Crystal record: CdScPS (R3m)

This crystal was modelled from CdInPS (R3m; itself a constructed crystal) by replacing In by Sc.

Structure relaxed by HSE06 in the program VASP. Also run on that structure: RPA@r2SCAN (VASP). Relaxed separately: r2SCAN (VASP) and the machine-learned potential PET-OMAD-S.

Computing times, on virtual CPUs of a shared Intel Xeon server
Method | k-points | One run
HSE06 (VASP) | 3×3×3 | not given
r2SCAN (VASP) | 8×8×8 | not given
OFR2 (VASP) | 8×8×8 | not given
SCAN (GPAW) | 8×8×8 | 3.6 min on 8 CPUs
B3LYP (VASP) | 4×4×4 | not given
RPA@r2SCAN (VASP) | n/a | not given
PET-OMAD-S | n/a | under 1 s on 1 CPU
One run is the wall time to compute the 4-atom cell from scratch, at fixed geometry with those k-points, plus any analysis of its bands, orbitals and charges, which differs between methods. Semilocal runs correct the energies, forces and stresses of HSE06 (VASP) and B3LYP (VASP) for a coarse k-mesh, and a single run's time leaves them out. The RPA's time for a cell covers about twenty starts of its program, on the primitive cell and several k-meshes, which count as one run.

The formation energy's elemental references include orthorhombic P and the S8 molecule. The RPA's numerical error is about 5 meV per atom in a crystal with a clear gap and 15 in one without, or at times three times that, so it doesn't resolve smaller differences. The HSE06 k-mesh is coarse, which can put its gap about 0.1 eV off.

The crystal is trigonal (R3m). Its primitive cell in fractional coordinates:
a, b, c = 4.178, 4.178, 7.221 Å; α, β, γ = 106.81°, 90°, 120°
P 0.1244 0.2488 0.3732
S 0.6188 0.2375 0.8563
Cd 0.0005 0.0011 0.0016
Sc 0.4973 0.9946 0.492

Sc has 3 P at 2.54 and 1 S at 2.48 Å; Cd has 1 P at 2.53 and 3 S at 2.61 Å.

At 0 K, PBEsol in the program VASP finds no imaginary vibration at the zone centre.

Property | HSE06 | r2SCAN | RPA@r2SCAN | PET-OMAD-S
Band gap (eV) | 2.83 | 2.29 | n/a | n/a
Formation energy (eV/atom) | −0.991 | −1.026 | −0.998 | −0.834
Volume per atom (Å³) | 25.72 | 25.69 | n/a | 24.95
Bulk modulus (GPa) | 63 | 63 | n/a | 64
Harmonic-mean electron mass (m_e) | n/a | 0.273 | n/a | n/a
Harmonic-mean hole mass (m_e) | n/a | 1.79 | n/a | n/a
Shear modulus (GPa) | 15 | 14 | n/a | 10
Debye temperature from elasticity (K) | 233 | 228 | n/a | 189
Highest TO phonon at Γ (cm⁻¹) | n/a | n/a | n/a | 341

In HSE06 the gap is indirect; the conduction edge is mainly Cd s and S s.